Relaxed structures: amorphous SiO2/HfO2 with an oxide layer of 50% Nd and 50% Ta

Each slab has the added oxide between SiO2 below and HfO2 above. Learned potentials melted, quenched and relaxed it. DFT then relaxed only its middle, for up to 12 steps.

A slab (Hf24Nd4O112Si24Ta4), relaxed in r2SCAN:
168
Lattice="10.5 0 0 0 10.5 0 0 0 30" pbc="T T F"
O 3.287 2.171 5.538
O 3.533 9.895 5.482
O 1.272 0.677 5.571
O 3.229 7.18 5.832
O 9.991 2.781 5.925
O 2.45 4.68 6.049
Si 2.821 0.724 6.085
O 5.011 3.895 6.226
O 9.232 0.253 6.274
Si 0.002 1.269 6.332
O 7.404 2.807 6.382
Si 3.462 3.5 6.445
Si 3.416 8.642 6.513
Si 2.376 6.126 6.743
Si 8.826 3.444 6.853
O 0.836 6.633 6.905
O 8.62 5.064 6.952
Si 6.089 3.212 7.229
O 1.993 8.897 7.309
O 4.726 8.61 7.446
O 7.237 9.408 7.4
O 6.768 6.92 7.646
Si 8.752 9.887 7.574
O 3.221 0.674 7.691
O 9.786 8.64 7.746
Si 0.744 7.982 7.835
O 0.48 1.343 7.892
O 3.233 3.182 8.044
O 5.498 1.942 8.052
Si 7.53 5.58 8.068
Si 6.188 8.374 8.064
O 6.457 4.384 8.281
O 3.021 6.167 8.258
O 9.069 2.975 8.395
Si 3.953 1.817 8.593
O 8.807 0.345 8.893
Si 9.789 1.639 8.952
O 1.016 7.466 9.349
O 6.161 8.768 9.611
O 7.921 5.53 9.69
Si 2.432 6.668 9.726
O 4.132 1.665 10.162
O 10.484 1.974 10.361
O 3.278 7.747 10.529
O 2.117 5.396 10.727
O 6.346 3.271 10.849
Si 7.181 4.745 10.953
Si 6.641 9.411 11.005
Si 5.437 1.92 11.142
O 8.241 9.18 11.143
O 6.324 0.532 11.15
O 6.198 5.834 11.663
Si 0.355 1.485 11.862
O 0.055 10.401 11.864
O 8.397 4.392 11.968
O 5.813 8.528 12.092
Nd 2.094 8.683 12.199
Si 9.456 9.187 12.235
O 1.916 1.634 12.259
Si 2.017 5.169 12.345
O 10.427 7.952 12.347
O 4.654 2.013 12.551
O 0.469 4.735 12.669
O 9.8 2.348 12.79
Si 6.04 7.046 12.75
O 2.938 3.941 12.882
Si 9.599 3.987 12.933
O 2.448 6.507 13.125
Si 3.144 2.35 13.153
O 7.408 7.191 13.608
O 8.734 9.682 13.604
O 4.966 6.691 13.886
O 3.38 8.961 14.036
O 9.049 4.077 14.48
Nd 8.035 1.332 14.564
O 3.203 1.798 14.637
O 6.602 9.884 14.827
O 0.008 0.677 14.855
Ta 3.39 7.086 14.981
Ta 7.865 8.444 14.979
O 9.14 6.703 15.291
O 1.473 7.136 15.347
O 6.026 2.043 15.398
Nd 4.437 10.482 15.443
Si 9.043 5.133 15.748
O 3.69 5.519 15.989
O 9.559 8.906 15.996
Nd 5.431 3.918 16.302
O 3.726 8.307 16.483
Ta 10.437 0.161 16.552
O 7.677 4.859 16.575
Ta 0.144 7.271 16.602
O 8.764 1.277 16.705
O 10.357 5.208 16.682
O 7.168 8.17 16.674
O 1.476 1.029 17.207
O 1.081 8.995 17.259
O 4.015 3.335 18.244
O 1.463 6.701 18.175
O 6.647 3.23 18.32
O 9.401 7.136 18.291
O 3.773 10.402 18.315
O 6.679 10.36 18.348
Hf 2.839 8.44 18.355
O 1.503 3.417 18.512
O 9.319 10.204 18.466
Hf 2.631 1.717 18.643
O 9.172 3.255 18.596
O 3.982 6.697 18.566
Hf 7.765 8.556 18.583
Hf 7.944 1.506 18.69
O 6.871 6.682 18.658
Hf 7.861 4.913 18.75
Hf 2.648 5.077 18.759
O 1.24 8.638 19.907
Hf 5.239 10.31 19.883
O 1.159 1.397 19.996
Hf 5.289 3.227 19.962
Hf 0.074 3.337 19.963
Hf 5.361 6.782 20.003
Hf 0.074 6.897 19.951
O 6.393 8.601 20.123
Hf 10.494 10.211 20.08
O 6.414 1.532 20.185
O 6.42 4.899 20.235
O 1.198 5.172 20.211
O 9.178 5.152 20.34
O 3.901 8.593 20.294
O 9.128 1.47 20.42
O 3.865 1.591 20.367
O 3.864 4.929 20.402
O 9.15 8.518 20.454
O 5.019 3.29 22.067
O 10.272 3.285 22.083
O 5.02 6.792 22.063
O 10.271 6.787 22.084
O 5.018 10.293 22.066
O 10.27 10.283 22.08
O 2.494 3.29 22.265
O 7.745 3.293 22.271
O 2.491 6.79 22.26
O 7.748 6.795 22.272
O 2.491 10.287 22.262
O 7.744 10.296 22.273
Hf 3.611 1.539 22.548
Hf 3.61 5.042 22.547
Hf 3.61 8.54 22.545
Hf 8.862 1.543 22.567
Hf 8.863 5.043 22.567
Hf 8.862 8.545 22.566
Hf 1.031 3.287 23.662
Hf 6.272 3.294 23.654
Hf 1.03 6.788 23.662
Hf 6.272 6.794 23.652
Hf 1.029 10.285 23.66
Hf 6.27 10.295 23.655
O 4.981 1.546 24.023
O 10.239 1.537 24.036
O 4.979 5.047 24.021
O 10.235 5.035 24.04
O 4.979 8.544 24.019
O 10.235 8.543 24.039
O 2.181 1.536 24.079
O 7.422 1.546 24.09
O 2.177 5.041 24.079
O 7.419 5.045 24.084
O 2.179 8.534 24.08
O 7.419 8.546 24.085

A slab (Hf24Nd4O112Si24Ta4), relaxed in r2SCAN:
168
Lattice="10.5 0 0 0 10.5 0 0 0 29" pbc="T T F"
O 6.418 1.572 5.107
O 6.151 4.342 5.133
O 4.098 6.416 5.108
O 1.29 6.825 5.152
O 8.534 3.008 5.28
O 9.166 7.465 5.253
O 7.341 9.453 5.414
O 0.769 2.7 5.679
Si 6.956 3.012 5.676
O 10.021 4.987 5.742
Si 5.498 5.743 5.74
O 6.619 6.899 5.684
O 4.811 10.078 5.672
Si 2.75 7.057 5.847
Si 6.309 0.128 5.866
Si 10.364 6.546 5.883
Si 7.791 7.989 5.967
O 2.642 0.963 6.137
Si 9.867 3.431 6.088
O 2.774 8.665 6.078
Si 3.431 10.082 6.501
Si 2.055 2.389 6.635
O 3.116 3.634 6.656
O 5.06 5.32 7.247
O 2.64 6.227 7.241
O 6.863 2.955 7.31
O 6.517 0.387 7.451
O 10.346 6.828 7.494
Si 3.524 4.917 7.6
O 8.091 8.083 7.575
O 9.66 3.035 7.662
O 3.594 10.123 8.107
O 1.585 2.335 8.193
Si 6.589 1.735 8.337
Si 9.029 7.041 8.414
O 8.13 5.674 8.588
Si 0.258 2.99 8.922
O 5.114 1.843 8.969
O 3.504 4.725 9.221
O 7.702 1.484 9.482
Si 2.838 9.82 9.485
O 1.236 10.052 9.618
O 0.703 4.361 9.765
O 5.97 4.417 9.82
Si 7.024 5.639 9.843
O 9.604 7.376 9.854
O 3.125 8.331 10.023
O 10.125 2.119 10.119
O 6.38 7.05 10.285
Si 4.557 1.497 10.434
O 3.429 0.375 10.543
Si 4.484 4.36 10.485
Si 8.811 1.288 10.64
O 9.446 10.26 10.806
O 3.933 2.882 10.939
O 8.111 5.297 11.025
O 2.239 6.232 11.091
Si 0.528 10.019 11.092
Si 1.121 5.067 11.188
Si 9.105 6.553 11.169
O 5.735 0.848 11.35
Si 2.582 7.775 11.464
O 1.083 8.561 11.801
O 10.385 5.876 11.875
O 4.521 5.15 11.957
O 8.369 1.749 12.116
O 8.601 7.72 12.098
O 1.083 0.528 12.257
Nd 6.332 8.08 12.287
O 6.081 3.256 12.366
O 1.521 4.012 12.378
O 3.602 8.307 12.604
Ta 6 1.413 13.147
Nd 10.205 1.907 13.609
Ta 5.318 4.487 13.601
O 6.38 6.136 13.581
O 4.304 1 13.66
O 6.911 10.418 13.726
Nd 10.235 7.66 13.815
Si 1.904 4.679 13.893
O 1.583 6.219 13.934
Nd 2.497 10.163 13.928
O 3.478 4.25 14.194
O 7.851 8.052 14.283
O 9.612 10.127 14.261
O 5.976 2.986 14.678
O 9.025 5.686 14.698
O 0.829 3.866 14.867
O 8.588 2.555 15.11
O 1.14 1.093 15.405
Ta 7.39 6.537 15.422
O 1.517 8.53 15.417
Hf 8.086 9.802 15.37
Si 7.119 2.496 15.767
O 5.923 5.338 15.822
O 6.622 0.956 16.158
Hf 10.013 4.705 16.209
O 6.496 8.114 16.229
O 9.407 8.208 16.268
O 0.632 6.148 16.913
Ta 0.641 8.093 16.961
O 8.969 0.15 17.129
O 7.165 3.348 17.139
O 8.335 5.786 17.078
Hf 0.308 1.185 17.174
O 9.905 3.037 17.441
O 4.012 9.894 17.447
O 4.064 6.342 17.503
O 4.605 2.847 17.699
Hf 5.189 8.082 17.779
Hf 5.668 4.744 17.86
O 0.869 9.83 17.878
Hf 5.491 0.898 17.973
O 6.476 9.591 18.426
O 1.903 1.42 18.46
O 6.367 6.71 18.595
O 1.891 4.462 18.712
O 1.809 7.869 18.658
Hf 3.066 2.936 19.049
Hf 8.428 2.999 18.972
Hf 2.805 6.157 19.035
Hf 2.687 9.865 18.992
Hf 8.332 10.112 19.006
O 7.068 1.402 19.073
Hf 8.253 6.273 19.09
O 7.038 4.483 19.304
O 9.137 8.172 19.343
O 9.588 1.205 19.505
O 4.317 4.691 19.539
O 9.518 4.728 19.544
O 4.118 8.259 19.546
O 4.163 1.014 19.552
O 3.04 2.919 21.162
O 8.29 2.919 21.164
O 3.04 6.421 21.162
O 8.29 6.419 21.164
O 3.04 9.919 21.161
O 8.29 9.917 21.163
O 0.317 2.916 21.364
O 5.569 2.918 21.36
O 0.318 6.415 21.362
O 5.569 6.417 21.358
O 0.318 9.916 21.361
O 5.568 9.918 21.358
Hf 4.457 1.169 21.646
Hf 9.707 1.164 21.649
Hf 4.457 4.668 21.645
Hf 9.705 4.665 21.65
Hf 4.456 8.168 21.644
Hf 9.705 8.165 21.649
Hf 1.793 2.915 22.749
Hf 7.042 2.917 22.749
Hf 1.793 6.415 22.749
Hf 7.042 6.417 22.749
Hf 1.794 9.914 22.748
Hf 7.041 9.917 22.748
O 3.09 1.167 23.118
O 8.339 1.166 23.121
O 3.088 4.667 23.117
O 8.338 4.668 23.123
O 3.09 8.168 23.12
O 8.339 8.168 23.123
O 0.648 1.164 23.174
O 5.897 1.168 23.171
O 0.648 4.666 23.177
O 5.897 4.669 23.172
O 0.649 8.165 23.174
O 5.898 8.168 23.171

A slab (Hf24Nd4O112Si24Ta4), relaxed in r2SCAN:
168
Lattice="10.5 0 0 0 10.5 0 0 0 30" pbc="T T F"
O 2.559 4.74 5.43
O 4.433 6.752 5.444
O 5.259 4.156 5.5
O 10.474 4.151 5.767
Si 4.066 5.213 5.878
O 2.59 8.597 5.877
O 5.133 9.379 5.94
O 5.955 1.586 5.984
O 7.864 3.404 6.178
O 10.284 9.016 6.155
Si 4.122 8.143 6.283
Si 6.244 3.152 6.364
Si 1.242 4.993 6.382
O 0.971 6.608 6.413
O 7.634 10.082 6.441
Si 6.064 0.06 6.598
Si 1.165 8.214 6.584
Si 9.262 3.897 6.842
Si 8.955 9.348 7.08
O 3.843 5.244 7.477
O 9.126 5.378 7.484
O 8.441 7.936 7.654
O 5.896 3.523 7.91
O 1.379 4.453 7.933
O 4.256 7.725 7.881
O 5.434 0.229 8.098
O 9.848 2.943 8.056
O 1.408 8.662 8.117
O 6.817 6.023 8.258
Si 8.358 6.497 8.334
O 9.446 10.3 8.294
Si 3.867 6.323 8.671
O 7.555 1.706 8.783
Si 0.545 3.571 9.031
Si 6.134 4.733 8.971
Si 6.239 0.877 9.342
Si 8.563 0.563 9.411
O 2.454 6.659 9.357
O 1.236 2.204 9.672
O 4.853 5.479 9.681
Si 1.734 8.18 9.68
O 8.956 6.636 9.782
O 7.245 10.257 10.053
O 7.204 4.326 10.174
O 0.248 4.641 10.176
O 5.304 1.741 10.347
O 3.118 8.815 10.334
O 0.927 9.797 10.262
Si 0.712 0.893 10.519
O 9.564 1.058 10.579
Si 10.128 6.038 10.71
O 0.622 7.36 10.825
Si 7.804 4.624 11.685
O 5.253 8.159 11.668
Si 3.871 8.997 11.726
Si 4.642 1.572 11.82
O 9.226 5.444 11.932
O 4.238 0.037 11.977
O 8.439 8.283 12.037
O 1.162 1.01 12.107
O 3.353 2.534 12.091
O 7.982 3.164 12.381
O 6.725 5.607 12.426
Ta 6.837 7.533 12.501
Nd 10.487 9.064 12.546
O 2.845 8.566 12.899
Si 2.051 2.029 13.047
O 5.661 2.033 13.012
Si 7.231 2.358 13.579
O 1.286 3.297 13.578
O 7.923 0.943 13.849
O 0.815 7.422 13.915
O 2.85 1.259 14.247
O 6.64 7.962 14.207
Si 2.301 7.945 14.332
Nd 4.442 3.345 14.739
O 9.497 9.479 14.655
O 6.86 3.33 14.816
O 10.239 1.516 14.866
O 3.327 6.811 14.889
Si 9.012 0.485 15.04
O 4.705 9.661 15.295
O 2.047 9.185 15.369
Hf 0.376 3.262 15.466
O 9.299 4.34 15.479
O 2.409 3.918 15.803
Nd 9.849 7.319 15.846
Ta 3.3 0.134 15.887
O 5.162 5.141 15.97
O 4.506 1.773 16.344
O 7.734 6.58 16.309
Nd 5.554 7.653 16.278
O 8.304 0.713 16.446
Hf 7.372 4.579 16.454
Ta 2.894 5.66 16.498
O 1.154 6.116 16.533
O 1.719 1.398 16.734
O 3.607 7.176 17.572
O 10.209 2.787 17.722
O 6.816 2.923 17.803
O 3.672 10.236 17.782
O 9.235 5.216 17.964
O 9.761 8.025 18.051
O 6.604 8.193 18.226
O 6.532 0.355 18.326
Hf 8.298 1.394 18.338
Hf 4.98 1.586 18.284
O 3.029 4.847 18.277
O 6.597 5.446 18.269
O 10.121 0.253 18.371
Ta 1.056 1.574 18.478
Hf 8.118 6.889 18.62
O 2.999 1.877 18.971
Hf 3.153 6.783 19.48
Hf 9.955 4.325 19.577
O 1.691 8.34 19.596
O 4.995 3.039 19.732
Hf 6.667 4.15 19.721
Hf 10.15 9.188 19.698
Hf 3.141 9.837 19.738
O 1.065 3.042 19.828
O 8.431 3.014 19.765
Hf 6.54 9.419 19.786
Hf 3.035 3.758 19.922
O 4.454 8.326 19.922
O 8.269 0.262 20.136
O 8.332 8.257 20.148
O 1.288 0.306 20.153
O 4.882 0.361 20.221
O 1.504 5.57 20.225
O 4.583 5.531 20.286
O 8.312 5.569 20.279
O 3.059 4.378 21.878
O 6.561 4.378 21.878
O 10.062 4.377 21.877
O 3.061 9.626 21.879
O 6.559 9.627 21.879
O 10.063 9.627 21.88
O 3.061 1.652 22.072
O 6.561 1.653 22.074
O 10.058 1.653 22.071
O 3.06 6.904 22.07
O 6.561 6.904 22.073
O 10.06 6.903 22.071
Hf 1.309 0.538 22.361
Hf 4.81 0.537 22.362
Hf 8.309 0.538 22.363
Hf 1.31 5.788 22.36
Hf 4.81 5.789 22.36
Hf 8.31 5.789 22.361
Hf 3.061 3.124 23.461
Hf 6.561 3.124 23.461
Hf 10.06 3.124 23.461
Hf 3.061 8.373 23.462
Hf 6.561 8.374 23.463
Hf 10.062 8.374 23.463
O 1.309 4.418 23.834
O 4.809 4.418 23.834
O 8.312 4.417 23.834
O 1.311 9.668 23.837
O 4.81 9.668 23.837
O 8.31 9.666 23.837
O 1.31 1.977 23.884
O 4.811 1.977 23.887
O 8.31 1.976 23.89
O 1.311 7.226 23.886
O 4.809 7.226 23.886
O 8.311 7.226 23.888

A slab (Hf24Nd4O112Si24Ta4), relaxed in r2SCAN:
168
Lattice="10.5 0 0 0 10.5 0 0 0 29" pbc="T T F"
O 8.712 0.802 5.014
O 0.924 1.578 5.129
O 3.571 0.845 5.181
O 3.072 6.178 5.17
O 9.361 3.34 5.256
O 2.744 3.464 5.27
O 6.132 10.405 5.412
O 8.337 8.736 5.456
Si 9.87 1.815 5.594
O 0.664 5.128 5.577
O 4.128 8.732 5.64
Si 2.43 1.911 5.698
O 8.807 6.131 5.666
Si 2.249 4.91 5.818
Si 7.721 10.218 5.758
Si 4.583 10.281 5.939
Si 9.651 4.77 6
Si 3.612 7.319 6.226
Si 8.448 7.494 6.496
O 4.711 6.505 7.104
O 9.931 1.533 7.197
O 7.008 7.413 7.19
O 2.352 7.602 7.236
O 2.51 1.845 7.325
O 2.392 4.998 7.443
O 7.852 10.403 7.37
O 4.439 0.126 7.542
O 9.295 4.494 7.572
O 9.434 7.773 7.774
O 7.606 2.42 7.866
O 6.715 4.896 7.954
Si 6.062 6.389 7.965
Si 8.604 1.15 8.051
Si 3.667 1.329 8.344
Si 7.96 3.932 8.325
Si 2.115 6.365 8.275
O 4.771 2.489 8.72
O 0.668 6.409 8.9
Si 9.933 7.355 9.222
O 2.848 0.511 9.463
O 5.96 6.956 9.471
O 8.954 0.736 9.584
O 3.059 6.739 9.58
O 8.316 3.919 9.914
O 9.932 8.757 10.038
O 7.347 9.221 10.09
O 2.817 3.646 10.196
Si 4.371 3.053 10.276
O 9.169 6.34 10.262
Si 8.784 9.883 10.472
Si 6.27 8.106 10.605
O 0.3 4.128 10.825
Si 9.333 4.779 10.807
O 5.352 4.103 10.911
O 4.853 8.797 10.983
Si 2.766 0.786 11.052
Ta 2.868 7.875 11.119
O 1.438 1.695 11.309
O 4.136 1.702 11.258
Si 1.634 3.324 11.28
O 1.164 7.465 11.581
O 2.659 9.812 11.741
O 6.895 7.323 11.875
O 9.018 9.95 12.071
O 8.9 5.12 12.356
Nd 9.522 7.598 12.541
Nd 5.468 5.582 12.604
O 3.649 7.15 12.602
O 2.121 3.693 12.774
O 8.708 2.64 13.019
Nd 4.376 9.447 13.523
Si 8.482 4.091 13.613
O 3.248 1.105 13.786
O 6.925 4.346 13.972
O 6.767 9.517 13.982
Nd 8.463 0.757 14.1
O 4.468 4.053 14.182
Ta 3.003 2.85 14.303
O 8.13 7.122 14.307
O 0.13 7.383 14.687
O 5.444 7.379 14.699
Si 6.921 8.107 14.752
O 9.319 4.508 14.949
O 6.546 1.74 15.407
O 1.681 3.479 15.521
O 2.364 8.867 15.531
O 9.845 1.521 15.606
Hf 5.843 3.925 15.785
Si 1.333 7.541 15.779
O 4.642 9.999 15.801
O 2.318 6.29 15.922
O 4.005 2.435 16.056
Hf 9.068 6.384 16.169
Hf 10.238 3.231 16.412
O 7.086 5.436 16.392
O 7.236 8.148 16.358
Ta 5.336 1.171 16.696
Si 3.444 9.293 16.695
O 4.52 5.143 16.78
Hf 5.68 6.862 16.907
O 0.108 5.359 16.968
O 0.461 7.927 17.116
Hf 2.424 4.696 17.185
O 3.946 7.963 17.483
O 5.857 2.886 17.654
O 8.747 3.35 17.756
O 3.19 10.486 17.757
O 1.037 3.262 18.009
O 6.106 0.174 18.067
O 8.778 6.777 18.153
O 3.38 3.51 18.825
O 2.161 5.916 18.845
O 5.824 6.93 18.852
Hf 0.308 7.008 18.917
Hf 5.324 3.458 19.529
Ta 8.643 3.49 19.598
Hf 3.774 7.039 19.579
O 1.978 8.379 19.553
Hf 2.851 10.14 19.738
O 7.143 4.759 19.774
Hf 7.74 7.045 19.819
O 7.298 2.078 19.857
Hf 1.59 3.129 19.893
Hf 6.553 0.206 19.989
O 7.196 8.885 20.031
O 1.895 1.301 20.056
O 9.952 5.07 20.096
O 9.756 8.123 20.135
O 4.798 1.504 20.204
O 10.012 2.251 20.17
O 4.475 8.921 20.209
O 4.524 5.249 20.262
O 3.222 3.432 21.814
O 8.476 3.45 21.813
O 3.228 6.921 21.82
O 8.479 6.949 21.812
O 3.221 10.444 21.823
O 8.474 10.439 21.821
O 0.499 3.443 22.015
O 5.751 3.441 22.001
O 0.506 6.944 22.012
O 5.752 6.937 22.003
O 0.5 10.44 22.028
O 5.746 10.442 22.017
Hf 4.63 1.692 22.303
Hf 9.887 1.693 22.306
Hf 4.631 5.187 22.297
Hf 9.887 5.196 22.299
Hf 4.638 8.687 22.301
Hf 9.887 8.691 22.311
Hf 1.971 3.439 23.402
Hf 7.215 3.445 23.394
Hf 1.97 6.935 23.404
Hf 7.22 6.941 23.394
Hf 1.971 10.439 23.411
Hf 7.218 10.443 23.402
O 0.82 1.694 23.836
O 3.261 1.692 23.78
O 6.068 1.698 23.827
O 8.507 1.699 23.768
O 0.817 5.193 23.832
O 3.26 5.178 23.774
O 6.066 5.192 23.823
O 8.507 5.2 23.764
O 0.822 8.685 23.841
O 3.262 8.683 23.768
O 6.071 8.688 23.825
O 8.51 8.692 23.777

A slab (Hf24Nd4O112Si24Ta4), relaxed in r2SCAN:
168
Lattice="10.5 0 0 0 10.5 0 0 0 30" pbc="T T F"
O 4.519 5.859 5.407
O 6.736 7.377 5.546
O 4.384 8.617 5.508
O 4.951 3.143 5.741
O 5.227 0.574 5.943
O 8.844 5.83 5.884
Si 5.155 7.275 5.93
O 8.979 3.137 6.083
O 2.621 10.382 6.196
O 0.638 4.596 6.34
Si 4.517 4.554 6.398
Si 4.161 9.939 6.415
Si 8.043 7.101 6.481
O 9.036 8.365 6.543
O 8.569 0.456 6.589
Si 9.541 4.578 6.6
O 1.422 2.11 6.651
Si 5.426 1.963 6.758
Si 8.461 1.982 7.105
O 3.075 4.313 7.091
Si 1.598 0.597 7.231
Si 1.624 3.633 7.205
O 6.899 2.22 7.324
Si 9.264 9.726 7.379
O 0.322 10.137 7.424
O 5.689 4.797 7.505
O 5.017 7.252 7.556
O 7.51 6.721 7.978
O 4.508 1.939 8.112
O 4.37 9.854 8.054
O 9.303 4.631 8.233
Si 6.006 6.187 8.277
O 9.339 2.092 8.486
O 2.257 0.732 8.71
O 1.1 3.578 8.758
O 8.564 9.489 8.847
Si 3.866 0.668 8.896
Si 10.008 3.449 9.118
O 5.773 5.836 9.826
O 4.237 0.552 10.443
Si 8.891 9.269 10.432
O 9.73 3.869 10.652
O 10.394 8.668 10.713
O 7.858 8.071 10.879
O 8.73 0.1 11.291
Si 5.946 5.236 11.284
O 2.309 9.435 11.333
O 7.231 4.129 11.545
Si 3.246 0.213 11.732
O 4.796 4.218 11.814
O 2.36 1.567 11.921
Si 8.855 4.465 11.891
Si 0.939 8.84 11.951
O 8.817 6.044 12.251
O 6.251 6.461 12.27
Si 7.681 7.307 12.29
O 1.187 7.323 12.592
O 6.762 1.396 12.917
Nd 2.51 3.413 12.969
O 4.155 10.313 12.977
Ta 5.947 2.982 13.051
O 9.437 3.547 13.098
O 0.412 9.722 13.199
Nd 9.166 0.702 13.354
O 7.572 8.336 13.495
O 4.393 2.667 13.927
Si 0.978 6.933 14.149
O 1.089 5.295 14.234
Nd 5.753 9.619 14.289
O 6.883 3.991 14.357
O 1.104 2.378 14.538
O 10.148 7.668 14.909
Ta 10.142 3.825 14.99
O 1.945 7.916 15.098
O 7.557 0.249 15.207
O 9.192 5.335 15.447
O 9.044 2.376 15.504
Si 0.726 9.035 15.626
O 10.191 10.42 15.605
O 4.953 7.954 15.831
Si 6.442 4.137 15.909
O 5.436 5.41 15.99
O 5.802 2.7 16.293
O 1.945 10.101 16.251
O 4.841 0.132 16.382
Hf 1.323 1.553 16.405
Si 5.771 6.851 16.636
Ta 8.597 0.677 16.67
O 3.238 2.274 16.668
O 0.604 3.594 16.666
Si 4.709 1.638 16.829
Hf 9.264 6.818 16.762
O 7.328 7.296 16.766
O 7.497 4.366 17.095
O 0.196 8.352 17.106
Nd 3.514 8.833 17.475
O 8.343 9.627 17.698
O 10.175 1.44 17.845
O 7.621 1.547 18.126
O 9.851 5.448 18.146
O 5.36 7.061 18.25
O 5.012 1.836 18.504
O 1.859 2.105 18.692
Hf 6.926 3.413 18.742
Hf 0.238 3.558 18.668
O 5.13 4.426 18.718
O 2.076 4.652 18.665
O 1.906 7.199 18.723
Hf 7.027 8.596 18.922
O 8.887 7.529 18.973
O 5.162 9.588 19.032
Hf 3.507 3.319 19.136
Hf 0.351 8.557 19.107
O 2.074 9.743 19.145
O 8.864 3.361 19.403
Hf 8.824 1.192 19.942
O 7.148 5.029 20.06
Hf 9.059 5.774 20.084
Hf 5.278 5.994 20.134
O 10.262 10.2 20.106
Hf 5.509 0.654 20.18
Hf 1.605 0.805 20.21
Ta 1.989 5.972 20.158
O 7.35 10.186 20.159
O 0.341 4.808 20.438
O 3.581 1.79 20.617
O 0.101 2.126 20.636
O 6.913 2.142 20.586
O 3.54 4.706 20.631
O 3.592 7.198 20.64
O 6.779 7.468 20.584
O 0.26 7.26 20.656
O 1.832 0.885 22.284
O 5.325 0.883 22.285
O 8.819 0.882 22.286
O 1.829 6.141 22.259
O 5.322 6.136 22.263
O 8.821 6.138 22.26
O 1.829 3.411 22.469
O 5.324 3.409 22.479
O 8.825 3.408 22.474
O 1.831 8.668 22.457
O 5.334 8.666 22.46
O 8.829 8.666 22.458
Hf 3.581 7.549 22.739
Hf 7.079 7.548 22.741
Hf 0.08 7.551 22.737
Hf 0.077 2.297 22.767
Hf 3.576 2.293 22.771
Hf 7.074 2.295 22.772
Hf 1.828 4.889 23.848
Hf 8.826 4.889 23.85
Hf 5.325 4.889 23.855
Hf 1.832 10.127 23.861
Hf 5.332 10.127 23.864
Hf 8.829 10.127 23.863
O 0.078 0.922 24.236
O 3.578 0.921 24.245
O 7.074 0.923 24.247
O 0.076 6.181 24.209
O 3.574 6.181 24.216
O 7.074 6.181 24.218
O 0.079 3.741 24.284
O 3.573 3.739 24.291
O 7.077 3.742 24.29
O 0.081 8.979 24.275
O 3.582 8.977 24.275
O 7.083 8.978 24.281
